Relaxed structures from a DFT study of As on N's site at the threading screw (c-type) dislocation in GaN (P63mc)

They can include metastable forms and reference structures, such as a clean host or a free molecule. Learned potentials proposed many of the starting structures, and made any amorphous part.

The defect in the dipole's cell (AsGa336N335, charge +2), relaxed in r2SCAN:
672
Lattice="17.5781 -19.2567 2.5678 20.6375 19.2567 -2.5087 0 0 10.3674" pbc="T T T"
N 15.406 13.267 -1.352
N 16.976 10.521 -1.324
N 23.311 10.575 -1.317
N 24.896 13.337 -1.302
N 20.142 10.552 -1.242
N 18.555 13.306 -1.17
N 21.724 13.328 -1.16
N 23.298 16.097 -0.991
Ga 13.752 8.679 -0.898
Ga 26.519 8.752 -0.918
N 20.129 16.081 -0.934
Ga 15.36 11.419 -0.769
Ga 15.345 5.94 -0.655
Ga 24.901 6.032 -0.718
Ga 16.946 8.689 -0.674
Ga 23.321 8.747 -0.686
Ga 24.924 11.489 -0.747
Ga 20.134 8.718 -0.603
Ga 18.542 11.451 -0.606
Ga 21.731 11.476 -0.6
Ga 18.54 5.959 -0.515
Ga 21.725 5.987 -0.533
Ga 16.954 14.188 -0.536
Ga 23.326 14.227 -0.512
Ga 23.312 3.262 -0.379
Ga 20.137 14.21 -0.447
Ga 16.951 3.21 -0.332
Ga 20.138 3.227 -0.293
N 4.252 3.239 -0.249
Ga 18.548 16.951 -0.214
Ga 21.719 16.966 -0.218
Ga 12.198 0.462 0.015
Ga 15.382 0.466 -0.013
Ga 18.562 0.47 -0.003
Ga 21.73 0.487 0
N 32.82 3.218 0.001
N 7.499 3.227 0.061
N 9.267 0.389 0.231
Ga 2.639 2.288 0.234
Ga 23.377 -2.268 0.401
Ga 5.832 2.284 0.354
Ga 34.474 2.27 0.397
N 31.251 5.997 0.443
Ga 13.823 -2.281 0.474
N 9.055 5.942 0.511
N 28.304 -3.211 0.604
N 29.631 3.282 0.577
Ga 31.273 2.29 0.684
N 10.62 8.692 0.716
N 29.66 8.745 0.707
Ga 24.966 -5.054 0.824
N 8.948 -3.139 0.765
Ga 26.595 -2.371 0.757
N 10.744 3.209 0.81
Ga 32.884 5.043 0.833
N 29.806 -5.979 0.869
N 7.43 -5.914 0.904
Ga 12.243 -5.015 0.897
Ga 10.634 -2.238 0.929
Ga 9.054 2.382 0.873
Ga 7.395 5.024 0.879
N 28.065 5.988 0.88
N 12.224 5.938 0.98
N 26.482 8.745 1.038
Ga 10.653 -7.755 1.124
Ga 26.561 -7.811 1.117
N 13.794 8.687 1.057
N 31.473 -3.25 1.225
N 24.889 5.981 1.236
Ga 8.984 7.764 1.166
N 15.393 11.427 1.184
N 24.896 11.505 1.208
Ga 28.157 -5.07 1.266
Ga 9.063 -4.974 1.35
N 5.815 -3.157 1.308
N 26.464 3.235 1.258
Ga 29.731 5.093 1.271
N 15.374 5.915 1.301
N 16.965 8.681 1.279
N 23.306 8.734 1.267
N 18.551 11.463 1.348
N 13.801 3.134 1.437
Ga 10.584 5.015 1.398
N 18.552 5.931 1.439
N 21.728 5.949 1.422
N 20.137 8.708 1.351
N 21.721 11.487 1.353
N 16.972 14.219 1.418
N 23.305 14.258 1.443
Ga 7.478 -7.755 1.478
Ga 29.743 -7.827 1.488
As 28.421 0.049 1.472
Ga 28.116 7.833 1.509
N 20.134 14.239 1.506
N 34.551 -3.188 1.56
N 16.972 3.163 1.624
N 23.332 3.178 1.577
Ga 12.164 7.773 1.553
Ga 29.869 -2.414 1.712
N 7.165 -0.366 1.657
Ga 28.134 2.456 1.674
N 20.152 3.178 1.663
Ga 13.76 10.515 1.677
Ga 26.522 10.583 1.695
N 18.541 16.992 1.74
N 21.71 17.004 1.737
Ga 31.366 -5.114 1.754
Ga 5.878 -5.022 1.774
N 4.171 -0.387 1.804
Ga 26.517 5.115 1.769
Ga 15.349 7.772 1.85
Ga 24.923 7.837 1.819
Ga 7.399 -2.247 1.88
N 1.04 -0.409 1.859
N 32.994 -0.404 1.911
N 36.112 -0.419 1.937
N 15.411 0.394 1.942
N 24.943 0.378 1.918
Ga 13.752 5.02 1.872
Ga 16.957 10.514 1.91
Ga 23.332 10.572 1.914
Ga 15.381 13.231 1.886
Ga 24.929 13.327 1.927
N 12.25 0.29 1.97
N 18.58 0.418 1.952
N 21.751 0.424 1.955
Ga 23.333 5.067 2.05
Ga 18.546 7.786 1.996
Ga 21.737 7.81 1.985
Ga 20.142 10.547 1.989
N 30.031 -0.449 2.097
Ga 12.227 2.218 2.051
Ga 16.949 5.037 2.094
Ga 20.142 5.052 2.148
Ga 18.549 13.281 2.061
Ga 21.736 13.306 2.071
Ga 4.256 -2.275 2.185
Ga 32.969 -2.318 2.223
Ga 24.927 2.304 2.231
N 2.624 2.353 2.19
Ga 23.326 16.061 2.237
N 15.402 -16.027 2.309
N 18.613 -16.023 2.253
N 17.012 -2.337 2.273
N 20.198 -2.33 2.261
Ga 8.807 0.343 2.307
Ga 15.377 2.286 2.313
N 5.809 2.382 2.303
Ga 20.134 16.04 2.296
N 13.835 -2.36 2.425
N 23.391 -2.344 2.359
Ga 18.556 2.299 2.387
Ga 21.739 2.312 2.375
N 34.459 2.339 2.357
N 17.005 -13.289 2.5
N 20.214 -13.289 2.513
N 18.609 -5.074 2.485
N 21.802 -5.077 2.549
N 13.799 -13.284 2.642
N 18.609 -10.551 2.606
N 17.01 -7.813 2.626
N 20.209 -7.814 2.623
N 15.418 -5.078 2.577
Ga 2.616 0.464 2.592
Ga 5.723 0.476 2.583
N 31.263 2.392 2.646
N 23.427 -13.296 2.697
N 21.813 -10.558 2.692
N 15.407 -10.549 2.675
N 26.57 -2.469 2.701
Ga 13.841 -0.459 2.747
Ga 16.994 -0.455 2.694
Ga 20.154 -0.45 2.696
Ga 23.298 -0.451 2.72
Ga 34.567 0.443 2.716
Ga 37.691 0.456 2.678
Ga 17.025 -16.972 2.808
N 13.815 -7.809 2.783
N 23.403 -7.828 2.774
N 12.231 -5.087 2.849
N 24.983 -5.113 2.776
Ga 31.578 0.542 2.782
N 8.968 2.27 2.829
N 7.424 5.058 2.832
N 32.854 5.086 2.788
N 25.015 -10.564 2.932
N 12.209 -10.523 2.891
N 10.677 -2.419 2.889
Ga 26.3 -0.606 2.876
Ga 18.599 -3.207 2.977
Ga 21.767 -3.208 3.025
Ga 4.209 3.212 2.979
Ga 15.426 -14.221 3.122
Ga 18.611 -14.222 3.061
N 10.611 -7.762 3.081
N 26.597 -7.823 3.072
Ga 15.437 -3.21 3.061
Ga 10.718 -0.534 3.102
N 9.031 7.762 3.124
Ga 21.795 -14.225 3.151
Ga 17.017 -11.47 3.234
Ga 20.198 -11.474 3.244
Ga 17.019 -5.963 3.201
Ga 20.191 -5.964 3.19
N 28.189 -5.106 3.218
Ga 24.907 -3.266 3.249
Ga 32.907 3.224 3.225
N 29.642 5.026 3.229
Ga 15.429 -8.716 3.334
Ga 18.607 -8.718 3.258
Ga 21.783 -8.728 3.336
Ga 23.355 -5.987 3.339
N 9.008 -4.985 3.31
Ga 7.381 3.176 3.274
Ga 13.833 -11.458 3.375
Ga 23.381 -11.481 3.413
N 29.786 -7.818 3.444
N 7.432 -7.745 3.435
Ga 13.851 -5.968 3.375
Ga 12.299 -3.237 3.356
N 10.628 4.967 3.359
N 12.204 7.748 3.511
N 28.069 7.801 3.465
Ga 12.242 -8.688 3.555
Ga 24.964 -8.736 3.564
N 29.881 -2.57 3.626
N 13.788 10.526 3.632
N 26.487 10.572 3.649
Ga 10.661 -11.434 3.657
Ga 26.536 -5.996 3.66
Ga 10.654 -5.923 3.713
N 31.415 -5.114 3.703
N 5.842 -4.973 3.732
N 27.979 2.208 3.659
N 26.465 5.042 3.717
Ga 8.98 5.916 3.736
Ga 31.299 5.96 3.671
Ga 28.151 -3.307 3.825
N 7.428 -2.167 3.84
Ga 29.659 3.191 3.806
N 13.797 4.983 3.829
N 15.377 7.762 3.804
N 24.895 7.809 3.772
N 15.368 13.306 3.838
Ga 9.065 -8.676 3.88
Ga 28.147 -8.738 3.903
N 18.553 7.78 3.948
N 21.725 7.798 3.937
Ga 10.57 8.684 3.945
Ga 29.703 8.733 3.934
N 16.963 10.536 3.862
N 20.137 10.556 3.942
N 23.311 10.569 3.867
N 24.893 13.335 3.882
Ga 9.079 -3.158 3.971
N 12.242 2.174 3.996
Ga 10.565 3.131 4.001
N 16.968 5.01 4.048
N 23.305 5.04 4.001
N 18.54 13.317 4.016
N 21.718 13.329 4.025
Ga 29.748 -6.005 4.096
Ga 7.478 -5.919 4.132
N 4.253 -2.229 4.141
N 20.14 5.027 4.1
Ga 28.11 5.981 4.11
N 32.963 -2.285 4.173
Ga 29.823 -0.736 4.175
N 24.865 2.267 4.177
Ga 12.153 5.922 4.207
N 23.29 16.097 4.194
N 15.383 2.245 4.266
N 18.557 2.263 4.341
N 21.725 2.273 4.328
Ga 13.749 8.687 4.285
Ga 26.52 8.74 4.267
N 20.11 16.087 4.252
Ga 15.345 11.443 4.413
Ga 24.924 11.485 4.437
Ga 31.393 -3.351 4.5
Ga 5.897 -3.169 4.533
N 2.647 0.504 4.545
N 5.85 0.538 4.515
Ga 26.5 3.245 4.468
Ga 15.343 5.944 4.529
Ga 24.914 5.998 4.467
Ga 16.941 8.698 4.509
Ga 23.325 8.737 4.497
N 16.972 -0.492 4.648
N 20.147 -0.487 4.649
N 37.678 0.493 4.633
Ga 20.133 8.72 4.581
Ga 18.536 11.458 4.578
Ga 21.73 11.475 4.584
Ga 16.934 14.205 4.647
N 13.775 -0.509 4.702
N 23.294 -0.49 4.67
N 31.339 0.406 4.725
N 34.504 0.478 4.672
Ga 13.741 3.196 4.659
Ga 18.538 5.963 4.669
Ga 21.727 5.984 4.65
Ga 20.128 14.214 4.737
Ga 23.322 14.226 4.672
N 17.014 -16.916 4.765
Ga 34.532 -3.242 4.787
N 26.368 -0.499 4.775
Ga 23.314 3.253 4.801
N 18.592 -3.231 4.931
Ga 7.509 -0.4 4.897
Ga 28.01 0.453 4.863
N 4.252 3.241 4.935
Ga 16.948 3.212 4.851
Ga 20.135 3.228 4.891
N 18.606 -14.174 5.015
N 15.389 -3.232 5.016
N 21.789 -3.232 4.981
Ga 4.263 -0.447 5.039
Ga 18.52 16.956 4.971
Ga 21.707 16.966 4.967
N 15.408 -14.177 5.077
N 21.803 -14.167 5.104
N 20.204 -5.971 5.144
Ga 1.068 -0.46 5.091
N 10.465 -0.405 5.083
N 17.005 -11.441 5.187
N 20.206 -11.441 5.197
N 18.606 -8.706 5.211
N 17.001 -5.968 5.154
N 24.974 -3.253 5.198
Ga 32.934 -0.52 5.154
Ga 36.107 -0.478 5.173
Ga 12.196 0.462 5.2
Ga 15.378 0.467 5.171
Ga 18.554 0.471 5.182
Ga 21.712 0.485 5.186
Ga 24.826 0.533 5.165
N 7.499 3.229 5.245
N 32.823 3.217 5.184
N 13.805 -11.437 5.329
N 15.403 -8.703 5.288
N 21.808 -8.714 5.289
N 13.794 -5.959 5.33
N 23.403 -5.983 5.295
N 12.164 -3.203 5.318
N 23.409 -11.453 5.367
N 9.265 0.389 5.415
Ga 2.64 2.289 5.418
Ga 15.438 -16.05 5.536
Ga 18.613 -16.047 5.482
N 12.198 -8.695 5.511
N 25.01 -8.726 5.52
Ga 16.998 -2.284 5.503
Ga 20.175 -2.283 5.491
Ga 5.832 2.286 5.538
N 10.609 -11.455 5.613
N 26.605 -5.968 5.619
Ga 23.345 -2.273 5.589
Ga 34.478 2.267 5.577
N 31.241 5.977 5.626
Ga 17.019 -13.298 5.73
Ga 20.198 -13.298 5.743
N 10.588 -5.929 5.671
Ga 18.601 -5.039 5.716
Ga 13.82 -2.282 5.659
N 9.055 5.946 5.695
Ga 18.607 -10.546 5.837
N 9.019 -8.691 5.835
Ga 15.421 -5.036 5.808
Ga 21.779 -5.042 5.779
N 28.214 -3.184 5.775
Ga 31.279 2.26 5.829
N 29.594 3.216 5.759
Ga 13.844 -13.288 5.87
Ga 23.378 -13.308 5.925
Ga 21.789 -10.554 5.923
Ga 15.427 -10.541 5.906
N 28.194 -8.734 5.86
Ga 17.015 -7.791 5.858
Ga 20.197 -7.796 5.854
N 8.946 -3.141 5.949
Ga 26.51 -2.31 5.859
N 10.62 8.7 5.9
N 29.657 8.74 5.89
Ga 13.832 -7.784 6.015
Ga 23.377 -7.809 6.007
Ga 24.949 -5.056 6.018
N 10.744 3.21 5.994
Ga 32.884 5.036 6.02
Ga 12.242 -10.533 6.119
N 29.778 -5.959 6.052
N 7.428 -5.918 6.088
Ga 12.241 -5.017 6.081
Ga 10.632 -2.239 6.114
Ga 9.054 2.382 6.057
Ga 7.396 5.026 6.063
N 28.064 5.977 6.062
Ga 24.975 -10.568 6.162
N 12.223 5.941 6.163
N 13.792 8.693 6.24
N 26.483 8.742 6.221
Ga 10.649 -7.76 6.308
Ga 26.558 -7.807 6.301
Ga 8.985 7.768 6.35
Ga 28.133 -5.033 6.442
N 31.328 -3.146 6.438
N 26.473 3.198 6.425
Ga 29.721 5.061 6.437
N 24.891 5.974 6.418
N 23.307 8.732 6.45
N 15.387 11.44 6.365
N 24.896 11.504 6.392
Ga 9.061 -4.977 6.534
N 5.812 -3.159 6.492
N 15.372 5.918 6.485
N 16.963 8.686 6.462
N 20.134 8.711 6.534
N 18.549 11.468 6.531
N 21.72 11.487 6.536
N 13.801 3.135 6.62
Ga 10.584 5.017 6.581
N 18.55 5.934 6.622
N 21.724 5.956 6.604
N 16.969 14.229 6.6
N 23.305 14.257 6.626
Ga 7.476 -7.76 6.662
Ga 29.735 -7.811 6.67
N 34.503 -3.165 6.745
Ga 12.164 7.776 6.736
Ga 28.116 7.825 6.691
N 20.133 14.241 6.689
Ga 29.678 -2.208 6.842
N 7.162 -0.367 6.841
N 16.97 3.165 6.808
N 20.148 3.182 6.846
N 23.32 3.197 6.758
Ga 31.314 -5.053 6.929
N 28.166 0.412 6.893
Ga 28.136 2.381 6.865
Ga 26.52 5.087 6.924
Ga 13.758 10.522 6.86
Ga 26.522 10.58 6.877
N 18.542 16.996 6.922
N 21.711 17.005 6.92
Ga 5.875 -5.024 6.957
N 1.023 -0.408 7.044
N 4.165 -0.388 6.989
Ga 15.348 7.775 7.033
Ga 24.926 7.832 6.998
Ga 7.396 -2.249 7.065
N 32.865 -0.373 7.118
N 36.065 -0.411 7.129
N 15.41 0.394 7.126
N 18.579 0.419 7.136
N 21.75 0.428 7.142
N 24.902 0.44 7.108
Ga 13.751 5.022 7.055
Ga 16.954 10.52 7.091
Ga 23.332 10.571 7.096
Ga 15.376 13.244 7.063
Ga 24.93 13.327 7.11
N 12.249 0.29 7.154
Ga 12.227 2.218 7.234
Ga 23.328 5.077 7.232
Ga 18.544 7.789 7.179
Ga 21.735 7.814 7.168
Ga 20.141 10.549 7.172
Ga 18.547 13.285 7.244
Ga 16.948 5.039 7.277
Ga 20.14 5.055 7.331
Ga 21.736 13.307 7.254
N 18.615 -16.021 7.437
Ga 4.251 -2.276 7.369
N 20.201 -2.328 7.447
Ga 32.899 -2.296 7.402
N 29.385 -0.253 7.396
Ga 24.919 2.345 7.41
N 2.621 2.352 7.374
Ga 23.326 16.061 7.42
N 15.404 -16.027 7.493
N 17.013 -2.337 7.457
N 23.396 -2.321 7.546
Ga 8.805 0.342 7.491
Ga 15.377 2.286 7.497
N 34.449 2.345 7.536
N 5.807 2.381 7.487
Ga 20.135 16.043 7.479
N 13.834 -2.36 7.609
Ga 18.555 2.301 7.571
Ga 21.737 2.316 7.556
N 17.005 -13.288 7.684
N 20.215 -13.286 7.697
N 18.611 -5.073 7.669
N 21.807 -5.067 7.733
N 13.797 -13.286 7.826
N 18.61 -10.55 7.79
N 17.011 -7.813 7.81
N 20.212 -7.81 7.807
N 15.418 -5.079 7.761
N 26.605 -2.33 7.833
Ga 26.468 -0.428 7.826
Ga 2.607 0.464 7.776
Ga 5.72 0.475 7.766
N 31.241 2.43 7.821
N 23.428 -13.292 7.882
N 21.816 -10.551 7.877
N 15.406 -10.55 7.859
Ga 13.841 -0.459 7.931
Ga 16.994 -0.454 7.878
Ga 20.158 -0.447 7.88
Ga 23.318 -0.431 7.908
Ga 34.497 0.45 7.901
Ga 37.666 0.456 7.862
Ga 31.361 0.555 7.918
Ga 17.027 -16.971 7.992
N 13.814 -7.811 7.967
N 23.412 -7.807 7.961
N 12.231 -5.088 8.033
N 25 -5.053 7.972
N 8.967 2.269 8.013
N 7.423 5.058 8.016
N 32.856 5.088 7.975
N 25.018 -10.555 8.117
N 12.205 -10.529 8.074
N 10.677 -2.42 8.072
Ga 18.612 -14.22 8.245
Ga 15.437 -3.21 8.244
Ga 18.603 -3.205 8.161
Ga 21.78 -3.198 8.209
Ga 4.207 3.211 8.162
Ga 15.426 -14.221 8.306
Ga 21.796 -14.223 8.335
N 10.609 -7.765 8.264
N 26.602 -7.8 8.257
Ga 10.717 -0.534 8.285
N 9.031 7.761 8.307
Ga 17.018 -11.469 8.418
Ga 20.201 -11.47 8.428
Ga 18.609 -8.716 8.442
Ga 17.021 -5.962 8.385
Ga 20.197 -5.959 8.374
N 28.197 -5.051 8.403
Ga 24.968 -3.176 8.409
Ga 32.904 3.218 8.406
N 29.661 5.103 8.394
Ga 15.429 -8.716 8.518
Ga 21.79 -8.717 8.519
Ga 23.373 -5.958 8.52
N 9.008 -4.986 8.494
Ga 12.299 -3.237 8.539
Ga 7.38 3.176 8.457
N 10.628 4.966 8.543
Ga 13.832 -11.459 8.559
Ga 23.383 -11.475 8.597
N 29.783 -7.801 8.626
N 7.431 -7.747 8.619
Ga 13.851 -5.969 8.558
N 28.072 7.825 8.647
Ga 12.241 -8.692 8.738
Ga 24.969 -8.724 8.746
N 12.205 7.745 8.694
Ga 10.657 -11.443 8.837
Ga 26.546 -5.966 8.839
N 29.897 -2.424 8.82
N 28.006 2.496 8.804
N 13.796 10.514 8.815
N 26.487 10.581 8.832
Ga 10.654 -5.925 8.896
N 31.404 -5.081 8.876
N 5.842 -4.975 8.915
N 26.455 5.11 8.882
Ga 8.979 5.915 8.919
Ga 31.317 5.997 8.852
Ga 28.168 -3.245 8.988
N 7.428 -2.168 9.023
Ga 29.739 3.31 8.989
N 13.798 4.982 9.012
N 15.38 7.756 8.988
N 24.891 7.832 8.952
Ga 9.064 -8.68 9.062
Ga 28.148 -8.729 9.086
N 18.557 7.774 9.131
N 21.725 7.8 9.121
Ga 10.571 8.68 9.128
Ga 29.708 8.746 9.118
Ga 9.079 -3.159 9.154
N 12.243 2.174 9.18
Ga 10.565 3.13 9.185
N 16.969 5.008 9.231
N 23.305 5.051 9.187
Ga 29.749 -5.989 9.279
Ga 7.478 -5.92 9.315
N 32.974 -2.26 9.348
N 4.253 -2.229 9.324
N 20.142 5.026 9.284
Ga 28.114 6.014 9.29
N 15.385 2.245 9.45
N 24.883 2.314 9.365
Ga 12.154 5.92 9.391
Ga 29.759 -0.682 9.488
N 18.561 2.263 9.524
N 21.732 2.275 9.51
Ga 31.408 -3.323 9.657
Ga 5.898 -3.17 9.716
N 2.646 0.503 9.727
N 5.85 0.537 9.698
Ga 27.891 0.875 9.666
Ga 26.449 3.375 9.676
N 16.978 -0.492 9.832
N 20.162 -0.484 9.834
N 26.484 -0.341 9.789
N 34.486 0.489 9.848
N 37.672 0.494 9.814
Ga 13.742 3.195 9.843
N 17.008 -16.917 9.948
N 13.778 -0.508 9.886
N 23.329 -0.476 9.862
N 31.275 0.425 9.888
Ga 34.534 -3.233 9.971
N 18.601 -3.228 10.115
Ga 7.51 -0.4 10.08
N 18.606 -14.175 10.198
N 15.393 -3.23 10.2
N 21.813 -3.224 10.166
Ga 4.262 -0.447 10.222
N 15.409 -14.179 10.261
N 21.803 -14.167 10.288
N 17.005 -5.966 10.338
N 20.211 -5.966 10.327
Ga 1.064 -0.459 10.272
Ga 32.909 -0.504 10.32
Ga 36.097 -0.473 10.349
N 10.467 -0.405 10.265
Ga 24.884 0.531 10.303
N 17.007 -11.441 10.371
N 20.208 -11.44 10.38
N 18.609 -8.704 10.394
N 25.042 -3.21 10.377
N 13.808 -11.435 10.513
N 15.405 -8.701 10.471
N 21.812 -8.709 10.472
N 13.797 -5.956 10.513
N 23.416 -5.97 10.476
N 12.167 -3.201 10.502
N 23.41 -11.453 10.551
Ga 15.432 -16.052 10.72
Ga 18.61 -16.049 10.666
N 12.203 -8.686 10.693
N 25.014 -8.724 10.702
Ga 17.003 -2.284 10.686
Ga 20.188 -2.281 10.673
N 10.619 -11.429 10.792
N 26.621 -5.968 10.798
Ga 17.02 -13.298 10.913
Ga 20.197 -13.298 10.926
N 10.591 -5.924 10.855
Ga 18.605 -5.037 10.899
Ga 18.609 -10.545 11.021
N 9.022 -8.681 11.018
N 28.197 -8.737 11.043
Ga 17.018 -7.79 11.041
Ga 20.2 -7.793 11.038
Ga 15.425 -5.034 10.992
Ga 21.788 -5.038 10.963
Ga 13.847 -13.287 11.053
Ga 23.378 -13.309 11.108
Ga 21.791 -10.552 11.106
Ga 15.429 -10.54 11.089
Ga 13.837 -7.779 11.198
Ga 23.382 -7.805 11.189
Ga 24.976 -10.568 11.345
Ga 12.251 -10.52 11.303
